Relaxed structures from a DFT study of Zr-Si divacancy in ZrSi2 (Cmcm)

They can include metastable forms and reference structures, such as a clean host or a free molecule. Learned potentials proposed many of the starting structures, and made any amorphous part.

A periodic cell (Si63Zr31), relaxed in r2SCAN:
94
Lattice="-7.3756 0 7.3328 -7.3756 0 -7.3328 0 -14.8658 -7.3328" pbc="T T T"
Zr -7.372 -13.294 -13.746
Si -9.217 -14.102 -11.909
Si -5.526 -14.111 -11.914
Si -7.372 -11.129 -11.922
Zr -11.063 -13.294 -10.081
Zr -7.373 -13.288 -10.081
Zr -3.687 -13.296 -10.08
Si -9.22 -11.141 -10.098
Si -5.521 -11.132 -10.074
Si -7.37 -8.153 -10.126
Si -1.841 -14.1 -8.252
Si -11.066 -11.133 -8.257
Si -7.371 -11.131 -8.251
Zr -9.215 -8.993 -8.271
Si -12.902 -14.111 -8.248
Si -9.218 -14.108 -8.25
Si -5.534 -14.108 -8.249
Si -3.69 -11.129 -8.244
Zr -5.527 -8.983 -8.235
Si -7.326 -6.7 -8.248
Si -3.681 -8.025 -6.466
Zr -11.061 -13.289 -6.415
Zr -7.376 -13.286 -6.415
Zr -3.689 -13.299 -6.413
Si -12.91 -11.147 -6.407
Si -9.217 -11.142 -6.411
Si -5.521 -11.137 -6.412
Si -1.849 -11.147 -6.414
Si -11.053 -8.226 -6.431
Si -7.388 -8.225 -6.406
Zr -9.216 -5.864 -6.414
Zr -5.539 -5.876 -6.387
Si -7.358 -3.732 -6.415
Si -3.534 -6.548 -4.701
Si -9.217 -14.107 -4.582
Si -5.535 -14.111 -4.58
Si -11.065 -11.132 -4.569
Si -7.376 -11.131 -4.575
Si -3.694 -11.139 -4.586
Zr -12.881 -8.992 -4.576
Zr -9.229 -8.988 -4.556
Zr -5.525 -8.995 -4.585
Zr -1.868 -8.987 -4.601
Si -11.073 -6.721 -4.598
Si -7.373 -6.676 -4.587
Si -9.218 -3.714 -4.575
Si -5.538 -3.726 -4.581
Zr -7.374 -1.57 -4.584
Si -3.698 -8.129 -2.792
Zr -12.937 -5.875 -2.809
Zr -9.229 -5.858 -2.801
Zr -5.538 -5.873 -2.761
Si -7.372 -3.732 -2.764
Zr -7.373 -13.294 -2.747
Si -9.221 -11.138 -2.737
Si -5.534 -11.139 -2.749
Si -7.365 -8.125 -2.709
Zr -1.844 -5.865 -2.722
Si -11.065 -3.749 -2.738
Si -3.686 -3.727 -2.741
Si -9.219 -0.786 -2.746
Si -5.533 -0.785 -2.748
Si -11.057 -7.976 -2.624
Si -7.377 -11.133 -0.911
Zr -9.205 -9.008 -0.913
Zr -5.525 -8.996 -0.906
Si -3.699 -6.699 -0.918
Si -12.877 -3.765 -0.917
Si -9.232 -3.823 -0.864
Si -5.518 -3.718 -0.917
Si -1.841 -3.711 -0.914
Zr -11.055 -1.591 -0.909
Zr -7.384 -1.61 -0.908
Zr -3.686 -1.571 -0.916
Si -7.582 -6.527 -0.822
Si -7.401 -8.126 0.915
Zr -5.538 -5.867 0.913
Si -11.02 -3.805 0.909
Si -7.406 -3.791 0.912
Si -3.691 -3.725 0.919
Si -12.899 -0.784 0.918
Si -9.22 -0.779 0.917
Si -5.536 -0.78 0.916
Si -1.841 -0.764 0.917
Si -7.511 -6.572 2.674
Si -9.218 -3.795 2.71
Zr -11.052 -1.604 2.744
Zr -7.382 -1.598 2.743
Zr -3.686 -1.57 2.748
Si -5.521 -3.717 2.75
Si -7.37 -3.731 4.588
Si -9.217 -0.782 4.583
Si -5.53 -0.789 4.585
Zr -7.371 -1.581 6.419

A periodic cell (Si63Zr31), relaxed in r2SCAN:
94
Lattice="-7.3756 0 7.3328 -7.3756 0 -7.3328 0 -14.8658 -7.3328" pbc="T T T"
Zr -7.38 -13.291 -13.758
Si -5.544 -14.161 -11.957
Si -9.207 -14.161 -11.877
Si -7.375 -11.14 -11.917
Zr -11.063 -13.297 -10.089
Zr -7.371 -13.29 -10.076
Zr -3.688 -13.302 -10.103
Si -9.214 -11.152 -10.087
Si -5.524 -11.148 -10.088
Si -7.386 -8.194 -10.102
Si -12.874 -14.196 -8.25
Si -9.253 -14.196 -8.251
Si -5.53 -14.076 -8.251
Si -1.845 -14.076 -8.251
Si -11.063 -11.145 -8.251
Si -7.373 -11.138 -8.251
Si -3.688 -11.135 -8.251
Zr -9.216 -8.996 -8.25
Zr -5.556 -9.003 -8.251
Si -7.328 -6.677 -8.251
Si -3.688 -7.942 -6.576
Zr -11.063 -13.297 -6.412
Zr -7.371 -13.29 -6.425
Zr -3.688 -13.302 -6.398
Si -12.912 -11.152 -6.414
Si -9.214 -11.152 -6.414
Si -5.524 -11.148 -6.414
Si -1.851 -11.148 -6.414
Si -11.063 -8.206 -6.423
Si -7.386 -8.194 -6.399
Zr -9.217 -5.864 -6.414
Zr -5.537 -5.842 -6.4
Si -7.376 -3.723 -6.416
Si -9.207 -14.161 -4.624
Si -11.063 -11.144 -4.587
Si -7.375 -11.14 -4.584
Si -3.687 -11.143 -4.581
Zr -12.887 -8.986 -4.561
Zr -9.239 -8.986 -4.561
Zr -5.512 -8.986 -4.607
Zr -1.863 -8.985 -4.607
Si -11.063 -6.697 -4.578
Si -3.688 -6.698 -4.59
Si -7.375 -6.625 -4.584
Si -9.218 -3.713 -4.589
Si -5.533 -3.713 -4.579
Zr -7.375 -1.556 -4.584
Si -5.544 -14.161 -4.544
Si -5.536 -11.152 -2.754
Si -9.227 -11.148 -2.755
Si -7.365 -8.194 -2.769
Zr -5.534 -5.864 -2.754
Zr -1.841 -5.864 -2.754
Zr -12.912 -5.843 -2.768
Zr -9.214 -5.842 -2.768
Si -7.375 -3.723 -2.752
Si -3.687 -3.731 -2.751
Zr -7.38 -13.291 -2.743
Si -3.688 -8.206 -2.745
Si -11.064 -3.655 -2.705
Si -9.354 -0.892 -2.683
Si -5.546 -0.746 -2.743
Si -11.063 -7.943 -2.593
Si -7.378 -11.138 -0.918
Zr -9.194 -9.003 -0.918
Zr -5.535 -8.996 -0.918
Si -7.423 -6.676 -0.918
Si -3.687 -6.689 -0.918
Si -12.851 -3.686 -0.918
Si -9.276 -3.687 -0.918
Si -5.537 -3.714 -0.918
Si -1.838 -3.714 -0.918
Zr -7.385 -1.574 -0.918
Zr -3.688 -1.571 -0.918
Si -12.773 -0.893 0.847
Si -9.353 -0.891 0.848
Si -7.365 -8.194 0.934
Zr -5.534 -5.864 0.918
Zr -9.214 -5.843 0.933
Si -11.063 -3.656 0.871
Si -7.375 -3.723 0.917
Si -3.688 -3.73 0.915
Si -5.546 -0.746 0.907
Si -1.829 -0.746 0.907
Si -7.375 -6.625 2.749
Si -5.532 -3.713 2.744
Zr -7.375 -1.556 2.749
Zr -3.688 -1.572 2.713
Si -9.218 -3.713 2.754
Zr -11.063 -1.572 2.785
Si -7.376 -3.723 4.58
Si -5.397 -0.892 4.649
Si -9.204 -0.746 4.59
Zr -7.366 -1.574 6.415

A periodic cell (Si63Zr31), relaxed in r2SCAN:
94
Lattice="-7.3756 0 7.3328 -7.3756 0 -7.3328 0 -14.8658 -7.3328" pbc="T T T"
Zr -7.378 -13.297 -13.748
Si -9.231 -14.143 -11.9
Si -5.534 -14.104 -11.922
Si -7.382 -11.142 -11.91
Zr -11.069 -13.297 -10.083
Zr -7.375 -13.293 -10.083
Zr -3.689 -13.291 -10.083
Si -9.223 -11.156 -10.083
Si -5.532 -11.148 -10.083
Si -7.337 -8.102 -10.083
Si -12.905 -14.148 -8.265
Si -9.231 -14.143 -8.266
Si -7.382 -11.142 -8.256
Si -3.684 -11.139 -8.253
Zr -9.222 -9.003 -8.258
Si -7.241 -6.545 -8.312
Si -5.534 -14.104 -8.244
Si -1.842 -14.108 -8.246
Si -11.062 -11.142 -8.248
Zr -5.527 -8.992 -8.241
Si -7.386 -8.141 -6.454
Zr -11.066 -13.297 -6.419
Zr -7.378 -13.297 -6.418
Zr -3.691 -13.297 -6.414
Si -12.91 -11.147 -6.408
Si -9.22 -11.147 -6.42
Si -5.535 -11.147 -6.425
Si -1.845 -11.147 -6.413
Si -11.053 -8.145 -6.389
Si -3.678 -8.145 -6.444
Zr -9.217 -5.885 -6.433
Zr -5.525 -5.866 -6.378
Si -7.374 -3.723 -6.411
Si -9.218 -14.108 -4.587
Si -5.529 -14.148 -4.568
Si -11.059 -11.139 -4.58
Si -7.376 -11.142 -4.589
Si -3.687 -11.141 -4.585
Zr -12.903 -8.992 -4.591
Zr -9.215 -8.998 -4.579
Zr -5.538 -8.998 -4.596
Zr -1.846 -9.003 -4.575
Si -7.39 -6.674 -4.58
Si -3.674 -6.686 -4.57
Si -9.218 -3.719 -4.588
Si -5.531 -3.708 -4.579
Zr -7.372 -1.568 -4.576
Si -11.169 -6.556 -4.537
Zr -7.378 -13.29 -2.75
Si -7.399 -3.723 -2.75
Si -3.665 -3.729 -2.75
Si -9.265 -0.861 -2.75
Si -5.531 -0.763 -2.75
Si -9.219 -11.153 -2.75
Si -5.532 -11.15 -2.75
Si -7.381 -8.196 -2.75
Si -3.692 -8.223 -2.75
Si -11.093 -8.089 -2.75
Zr -9.19 -5.866 -2.75
Zr -5.534 -5.863 -2.75
Zr -1.827 -5.87 -2.75
Si -11.169 -6.556 -0.963
Si -7.376 -11.142 -0.911
Zr -9.215 -8.998 -0.921
Zr -5.538 -8.998 -0.903
Si -7.39 -6.674 -0.92
Si -3.674 -6.686 -0.93
Si -12.93 -3.77 -0.916
Si -9.218 -3.719 -0.912
Si -5.531 -3.708 -0.921
Si -1.848 -3.719 -0.925
Zr -11.072 -1.597 -0.868
Zr -7.372 -1.568 -0.925
Zr -3.688 -1.572 -0.914
Zr -9.217 -5.885 0.934
Zr -5.525 -5.866 0.878
Si -11.05 -3.741 0.922
Si -7.374 -3.723 0.911
Si -3.675 -3.741 0.91
Si -12.918 -0.79 0.918
Si -9.217 -0.784 0.92
Si -5.543 -0.79 0.914
Si -1.841 -0.785 0.912
Si -7.386 -8.141 0.954
Si -5.554 -3.77 2.749
Zr -11.063 -1.573 2.746
Zr -3.696 -1.597 2.7
Si -7.241 -6.545 2.813
Si -9.223 -3.719 2.758
Zr -7.387 -1.587 2.757
Si -7.264 -3.809 4.583
Si -5.5 -0.87 4.583
Si -9.222 -0.773 4.583
Zr -7.387 -1.587 6.408

A periodic cell (Si63Zr31), relaxed in r2SCAN:
94
Lattice="-7.3756 0 7.3328 -7.3756 0 -7.3328 0 -14.8658 -7.3328" pbc="T T T"
Zr -7.383 -13.293 -13.754
Si -5.542 -14.163 -11.957
Si -9.216 -14.186 -11.865
Si -7.377 -11.152 -11.914
Zr -11.063 -13.295 -10.085
Zr -7.368 -13.294 -10.07
Zr -3.688 -13.293 -10.097
Si -9.216 -11.156 -10.077
Si -5.532 -11.154 -10.085
Si -7.368 -8.175 -10.079
Si -12.876 -14.203 -8.255
Si -9.25 -14.203 -8.255
Si -5.525 -14.085 -8.245
Si -1.85 -14.084 -8.245
Si -11.063 -11.148 -8.249
Si -7.371 -11.141 -8.248
Si -3.687 -11.146 -8.248
Zr -9.217 -8.999 -8.245
Zr -5.526 -8.995 -8.247
Si -7.37 -6.644 -8.242
Zr -11.063 -13.299 -6.412
Zr -7.367 -13.293 -6.421
Zr -3.688 -13.295 -6.398
Si -12.909 -11.155 -6.419
Si -9.217 -11.155 -6.419
Si -5.534 -11.157 -6.407
Si -1.841 -11.156 -6.407
Si -11.063 -8.175 -6.405
Si -7.372 -8.19 -6.416
Si -3.687 -8.163 -6.423
Zr -9.22 -5.869 -6.424
Zr -5.526 -5.85 -6.406
Si -7.371 -3.717 -6.425
Si -9.209 -14.162 -4.625
Si -7.373 -11.152 -4.582
Si -11.063 -11.148 -4.595
Si -3.687 -11.15 -4.568
Zr -12.904 -8.995 -4.582
Zr -9.221 -8.995 -4.582
Zr -5.532 -8.999 -4.583
Zr -1.842 -8.999 -4.583
Si -11.063 -6.593 -4.565
Si -7.371 -6.65 -4.586
Si -3.687 -6.646 -4.579
Si -9.2 -3.711 -4.584
Si -5.521 -3.704 -4.582
Zr -7.364 -1.554 -4.58
Si -5.534 -14.187 -4.532
Si -9.218 -11.154 -2.752
Si -3.687 -8.191 -2.752
Si -7.374 -3.708 -2.762
Si -3.687 -3.724 -2.762
Zr -7.383 -13.293 -2.738
Si -5.534 -11.156 -2.744
Si -11.063 -8.152 -2.744
Si -7.381 -8.174 -2.747
Zr -5.534 -5.859 -2.749
Zr -1.84 -5.859 -2.749
Zr -12.959 -5.848 -2.746
Zr -9.166 -5.848 -2.746
Si -9.37 -0.926 -2.674
Si -5.537 -0.743 -2.744
Si -7.379 -11.141 -0.916
Zr -9.224 -8.995 -0.914
Zr -5.533 -8.999 -0.912
Si -3.687 -6.663 -0.92
Si -11.062 -6.575 -0.929
Si -7.38 -6.644 -0.909
Si -12.907 -3.669 -0.923
Si -9.219 -3.669 -0.923
Si -5.536 -3.709 -0.914
Si -1.839 -3.709 -0.914
Zr -7.374 -1.565 -0.921
Zr -3.687 -1.57 -0.91
Si -11.063 -3.612 0.769
Si -12.783 -0.892 0.847
Si -9.343 -0.891 0.847
Si -7.378 -8.19 0.917
Zr -5.53 -5.869 0.909
Zr -9.223 -5.85 0.927
Si -7.379 -3.717 0.908
Si -3.687 -3.738 0.932
Si -5.546 -0.758 0.914
Si -1.829 -0.758 0.914
Si -7.379 -6.65 2.747
Si -5.551 -3.711 2.749
Zr -3.687 -1.578 2.691
Si -9.229 -3.704 2.751
Zr -11.063 -1.572 2.774
Zr -7.387 -1.554 2.752
Si -7.376 -3.709 4.571
Si -9.214 -0.742 4.588
Si -5.381 -0.926 4.659
Zr -7.377 -1.565 6.412

A periodic cell (Si63Zr31), relaxed in r2SCAN:
94
Lattice="-7.3756 0 7.3328 -7.3756 0 -7.3328 0 -14.8658 -7.3328" pbc="T T T"
Zr -7.374 -13.314 -13.749
Si -9.221 -14.15 -11.902
Si -5.53 -14.112 -11.919
Si -7.378 -11.156 -11.914
Zr -11.061 -13.314 -10.083
Zr -7.373 -13.312 -10.083
Zr -3.686 -13.306 -10.083
Si -9.218 -11.17 -10.082
Si -5.533 -11.17 -10.082
Si -7.33 -8.13 -10.082
Si -12.902 -14.15 -8.263
Si -9.221 -14.151 -8.263
Si -7.378 -11.156 -8.251
Si -3.686 -11.153 -8.252
Zr -9.2 -9.012 -8.259
Si -7.248 -6.585 -8.307
Si -5.53 -14.112 -8.246
Si -1.841 -14.112 -8.246
Si -11.061 -11.15 -8.249
Zr -5.538 -9.02 -8.237
Zr -11.061 -13.309 -6.421
Zr -7.374 -13.314 -6.416
Zr -3.686 -13.309 -6.411
Si -12.907 -11.162 -6.414
Si -9.216 -11.161 -6.414
Si -5.531 -11.161 -6.418
Si -1.84 -11.161 -6.418
Si -11.061 -8.218 -6.425
Si -3.685 -8.217 -6.407
Si -7.373 -8.105 -6.416
Zr -9.228 -5.88 -6.437
Zr -5.519 -5.881 -6.394
Si -7.373 -3.743 -6.417
Si -5.527 -14.15 -4.57
Si -9.217 -14.113 -4.586
Si -11.061 -11.153 -4.58
Si -7.369 -11.155 -4.582
Si -3.686 -11.15 -4.584
Zr -12.914 -9.021 -4.595
Zr -9.208 -9.021 -4.594
Zr -5.547 -9.012 -4.574
Zr -1.824 -9.012 -4.574
Si -11.061 -6.742 -4.582
Si -3.685 -6.704 -4.567
Si -9.195 -3.711 -4.577
Si -5.521 -3.719 -4.574
Zr -7.365 -1.593 -4.58
Si -7.498 -6.585 -4.524
Zr -11.059 -4.746 -2.751
Zr -7.374 -13.312 -2.75
Si -9.214 -11.17 -2.75
Si -5.529 -11.17 -2.75
Si -3.685 -8.237 -2.749
Si -11.061 -8.144 -2.749
Si -7.416 -8.131 -2.75
Zr -5.54 -5.871 -2.749
Zr -1.831 -5.871 -2.749
Si -7.449 -3.794 -2.75
Si -3.686 -3.726 -2.75
Si -9.241 -0.865 -2.75
Si -5.535 -0.778 -2.75
Si -7.498 -6.586 -0.975
Si -7.369 -11.156 -0.918
Zr -9.208 -9.02 -0.905
Zr -5.547 -9.012 -0.926
Si -11.062 -6.741 -0.918
Si -3.685 -6.704 -0.932
Si -12.927 -3.712 -0.923
Si -9.195 -3.711 -0.922
Si -5.521 -3.718 -0.926
Si -1.85 -3.718 -0.925
Zr -11.062 -1.608 -0.883
Zr -7.365 -1.593 -0.92
Zr -3.686 -1.566 -0.924
Si -7.373 -8.106 0.917
Zr -9.228 -5.88 0.938
Zr -5.519 -5.88 0.896
Si -7.373 -3.742 0.917
Si -3.686 -3.719 0.866
Si -12.909 -0.793 0.919
Si -9.214 -0.793 0.919
Si -5.533 -0.793 0.914
Si -1.838 -0.793 0.914
Si -11.062 -3.72 0.967
Zr -3.686 -1.607 2.716
Si -7.249 -6.585 2.809
Si -9.226 -3.718 2.759
Si -5.552 -3.711 2.756
Zr -11.062 -1.566 2.757
Zr -7.382 -1.593 2.753
Si -7.298 -3.794 4.583
Si -5.506 -0.865 4.583
Si -9.212 -0.779 4.583
Zr -7.382 -1.593 6.413

A periodic cell (Si63Zr31), relaxed in r2SCAN:
94
Lattice="-7.3756 0 7.3328 -7.3756 0 -7.3328 0 -14.8658 -7.3328" pbc="T T T"
Zr -7.384 -13.306 -13.741
Si -9.235 -14.146 -11.912
Si -5.532 -14.098 -11.916
Si -7.384 -11.153 -11.908
Zr -11.066 -13.296 -10.084
Zr -7.382 -13.306 -10.084
Zr -3.682 -13.306 -10.084
Si -9.22 -11.165 -10.083
Si -5.532 -11.168 -10.084
Si -7.337 -8.106 -10.084
Si -9.235 -14.146 -8.255
Si -5.532 -14.098 -8.251
Si -1.829 -14.146 -8.255
Si -7.384 -11.153 -8.259
Si -3.68 -11.153 -8.259
Zr -9.219 -9.013 -8.253
Si -7.267 -6.59 -8.288
Si -12.908 -14.079 -8.223
Si -11.063 -11.152 -8.243
Zr -5.532 -9.012 -8.24
Zr -11.055 -13.306 -6.408
Zr -7.384 -13.306 -6.426
Zr -3.68 -13.306 -6.426
Si -12.907 -11.16 -6.409
Si -9.22 -11.156 -6.417
Si -5.532 -11.16 -6.425
Si -1.844 -11.156 -6.417
Si -11.055 -8.169 -6.392
Si -7.384 -8.17 -6.442
Si -3.679 -8.17 -6.442
Zr -9.22 -5.896 -6.417
Zr -5.532 -5.894 -6.354
Si -7.432 -3.734 -6.367
Si -9.204 -14.146 -4.579
Si -5.532 -14.079 -4.612
Si -11.055 -11.153 -4.575
Si -7.376 -11.152 -4.591
Si -3.688 -11.152 -4.591
Zr -12.907 -9.012 -4.595
Zr -9.22 -9.013 -4.58
Zr -5.532 -9.012 -4.594
Zr -1.844 -9.013 -4.581
Si -7.396 -6.696 -4.572
Si -3.668 -6.696 -4.572
Si -5.532 -3.711 -4.564
Zr -7.377 -1.575 -4.576
Si -11.172 -6.59 -4.546
Si -9.245 -3.732 -4.549
Zr -7.373 -13.296 -2.751
Si -9.219 -11.165 -2.751
Si -5.532 -11.151 -2.751
Si -7.384 -8.219 -2.751
Si -3.68 -8.218 -2.75
Si -11.102 -8.107 -2.751
Zr -9.198 -5.889 -2.751
Zr -5.532 -5.869 -2.751
Zr -1.865 -5.889 -2.751
Si -7.41 -3.733 -2.751
Si -3.653 -3.733 -2.751
Si -12.908 -3.006 -2.751
Si -9.254 -0.847 -2.751
Si -5.532 -0.768 -2.751
Si -11.173 -6.59 -0.955
Si -9.245 -3.733 -0.953
Si -1.819 -3.733 -0.952
Si -7.376 -11.152 -0.91
Zr -9.22 -9.013 -0.921
Zr -5.532 -9.012 -0.907
Si -7.396 -6.696 -0.929
Si -3.668 -6.695 -0.929
Si -5.532 -3.711 -0.937
Zr -11.087 -1.587 -0.887
Zr -7.377 -1.575 -0.926
Zr -3.686 -1.575 -0.925
Si -12.908 -3.762 -0.622
Si -7.384 -8.17 0.94
Zr -9.219 -5.896 0.916
Zr -5.532 -5.894 0.852
Si -7.432 -3.734 0.866
Si -3.632 -3.734 0.866
Si -12.908 -0.782 0.929
Si -9.22 -0.809 0.915
Si -5.532 -0.783 0.902
Si -1.844 -0.809 0.916
Si -11.007 -3.734 0.966
Si -5.532 -3.762 2.453
Zr -7.353 -1.587 2.718
Zr -3.711 -1.587 2.719
Si -7.267 -6.59 2.787
Si -9.195 -3.733 2.784
Zr -11.062 -1.575 2.756
Si -9.185 -0.847 4.582
Si -5.532 -0.652 4.582
Zr -7.352 -1.587 6.446

A periodic cell (Si63Zr31), relaxed in r2SCAN:
94
Lattice="-7.3756 0 7.3328 -7.3756 0 -7.3328 0 -14.8658 -7.3328" pbc="T T T"
Zr -7.375 -13.261 -13.75
Si -5.544 -14.146 -11.952
Si -9.235 -14.142 -11.939
Si -7.371 -11.13 -11.916
Zr -11.062 -13.271 -10.084
Zr -7.376 -13.29 -10.084
Zr -3.687 -13.301 -10.084
Si -9.209 -11.143 -10.084
Si -5.529 -11.148 -10.084
Si -7.372 -8.171 -10.084
Si -11.063 -11.132 -8.254
Si -7.371 -11.13 -8.251
Zr -5.526 -8.982 -8.253
Si -12.89 -14.14 -8.228
Si -9.235 -14.143 -8.229
Si -5.544 -14.145 -8.215
Si -1.83 -14.145 -8.215
Si -3.687 -11.136 -8.249
Zr -9.22 -8.988 -8.249
Si -7.373 -6.643 -8.247
Zr -11.062 -13.278 -6.405
Zr -7.375 -13.262 -6.418
Zr -3.687 -13.278 -6.429
Si -12.911 -11.14 -6.422
Si -9.214 -11.14 -6.423
Si -5.536 -11.14 -6.413
Si -1.838 -11.14 -6.412
Si -11.062 -8.159 -6.407
Si -7.375 -8.183 -6.418
Si -3.687 -8.158 -6.429
Zr -9.219 -5.846 -6.429
Zr -5.53 -5.846 -6.406
Si -7.374 -3.7 -6.417
Si -9.206 -14.146 -4.62
Si -5.515 -14.14 -4.607
Si -11.062 -11.137 -4.586
Si -7.379 -11.13 -4.584
Si -3.687 -11.132 -4.581
Zr -12.902 -8.982 -4.582
Zr -9.223 -8.982 -4.582
Zr -5.529 -8.988 -4.586
Zr -1.845 -8.988 -4.586
Si -11.063 -6.577 -4.575
Si -7.377 -6.643 -4.588
Si -3.687 -6.647 -4.584
Si -9.197 -3.728 -4.602
Si -5.527 -3.702 -4.581
Zr -7.378 -1.551 -4.584
Zr -7.374 -13.289 -2.751
Si -9.22 -11.147 -2.751
Si -5.54 -11.143 -2.751
Si -7.378 -8.171 -2.751
Si -3.687 -8.183 -2.751
Si -11.062 -8.146 -2.751
Zr -5.526 -5.864 -2.751
Zr -1.847 -5.864 -2.751
Zr -12.943 -5.841 -2.751
Zr -9.183 -5.839 -2.751
Si -7.329 -3.72 -2.751
Si -3.687 -3.726 -2.75
Zr -11.067 -2.778 -2.755
Si -9.321 -0.716 -2.751
Si -5.542 -0.736 -2.751
Si -7.378 -11.13 -0.918
Zr -9.223 -8.982 -0.92
Zr -5.529 -8.988 -0.916
Si -11.062 -6.575 -0.927
Si -7.377 -6.643 -0.914
Si -3.687 -6.646 -0.918
Si -12.927 -3.728 -0.899
Si -9.2 -3.727 -0.9
Si -5.528 -3.703 -0.921
Si -1.846 -3.703 -0.921
Zr -7.378 -1.551 -0.918
Zr -3.687 -1.575 -0.936
Si -11.062 -3.627 0.805
Si -9.329 -0.852 0.85
Si -7.375 -8.183 0.915
Zr -9.219 -5.845 0.926
Zr -5.53 -5.846 0.903
Si -7.376 -3.7 0.914
Si -12.796 -0.851 0.85
Si -3.687 -3.625 1.03
Si -1.953 -0.851 0.98
Si -5.421 -0.849 0.98
Si -7.373 -6.643 2.744
Si -5.554 -3.73 2.729
Zr -7.371 -1.551 2.749
Si -9.222 -3.703 2.752
Zr -11.062 -1.575 2.768
Si -7.42 -3.721 4.582
Si -9.207 -0.736 4.582
Si -5.43 -0.712 4.582
Zr -7.371 -1.551 6.414

A periodic cell (Si63Zr31), relaxed in r2SCAN:
94
Lattice="-7.3756 0 7.3328 -7.3756 0 -7.3328 0 -14.8658 -7.3328" pbc="T T T"
Zr -7.383 -13.289 -13.758
Si -5.534 -14.168 -11.97
Si -9.216 -14.168 -11.862
Si -7.375 -11.152 -11.916
Zr -11.063 -13.284 -10.082
Zr -7.367 -13.289 -10.074
Zr -3.687 -13.283 -10.102
Si -5.532 -11.152 -10.093
Si -9.214 -11.148 -10.076
Si -7.365 -8.167 -10.083
Si -12.877 -14.193 -8.249
Si -9.25 -14.193 -8.25
Si -5.52 -14.059 -8.25
Si -1.855 -14.059 -8.249
Si -3.687 -11.152 -8.249
Si -11.063 -11.139 -8.249
Si -7.37 -11.136 -8.249
Zr -9.216 -8.99 -8.249
Zr -5.527 -9.005 -8.249
Si -7.381 -6.643 -8.249
Zr -11.063 -13.284 -6.417
Zr -7.368 -13.289 -6.426
Zr -3.687 -13.283 -6.397
Si -5.532 -11.152 -6.406
Si -1.843 -11.152 -6.406
Si -12.912 -11.148 -6.422
Si -9.214 -11.148 -6.422
Si -11.062 -8.174 -6.407
Si -7.365 -8.167 -6.416
Si -3.687 -8.212 -6.39
Zr -9.222 -5.856 -6.415
Zr -5.556 -5.847 -6.429
Si -7.416 -3.704 -6.361
Si -9.216 -14.168 -4.637
Si -7.375 -11.152 -4.583
Si -11.063 -11.14 -4.599
Si -3.687 -11.14 -4.567
Zr -12.914 -8.994 -4.589
Zr -9.211 -8.994 -4.589
Zr -5.539 -8.994 -4.577
Zr -1.835 -8.994 -4.577
Si -11.063 -6.606 -4.568
Si -7.375 -6.624 -4.583
Si -3.687 -6.606 -4.598
Si -9.244 -3.691 -4.555
Si -5.506 -3.691 -4.612
Zr -7.375 -1.538 -4.583
Si -5.534 -14.168 -4.53
Si -9.218 -11.152 -2.76
Si -11.062 -8.212 -2.776
Si -3.687 -8.174 -2.759
Zr -5.527 -5.856 -2.75
Zr -1.847 -5.856 -2.75
Si -7.334 -3.704 -2.805
Si -3.687 -3.722 -2.774
Zr -7.383 -13.29 -2.741
Si -5.536 -11.148 -2.743
Si -7.384 -8.166 -2.75
Zr -12.932 -5.847 -2.737
Zr -9.193 -5.847 -2.737
Si -9.364 -0.902 -2.677
Si -5.538 -0.731 -2.747
Si -7.38 -11.136 -0.917
Zr -9.223 -9.005 -0.917
Zr -5.534 -8.99 -0.916
Si -11.062 -6.765 -0.917
Si -3.687 -6.658 -0.916
Si -7.369 -6.643 -0.916
Si -11.063 -4.417 -0.916
Si -13.188 -3.659 -0.917
Si -8.939 -3.659 -0.917
Si -5.52 -3.704 -0.916
Si -1.855 -3.704 -0.917
Zr -3.687 -1.557 -0.917
Zr -7.349 -1.529 -0.917
Si -12.762 -0.903 0.844
Si -9.365 -0.903 0.843
Si -7.385 -8.167 0.917
Zr -5.527 -5.856 0.918
Zr -9.194 -5.847 0.904
Si -3.687 -3.722 0.942
Si -5.538 -0.731 0.913
Si -1.837 -0.731 0.914
Si -7.335 -3.704 0.971
Si -7.375 -6.624 2.75
Si -9.244 -3.692 2.721
Zr -7.376 -1.538 2.749
Zr -3.688 -1.547 2.689
Si -5.506 -3.692 2.778
Zr -11.063 -1.548 2.81
Si -7.415 -3.704 4.528
Si -9.213 -0.731 4.586
Si -5.387 -0.902 4.655
Zr -7.401 -1.529 6.416
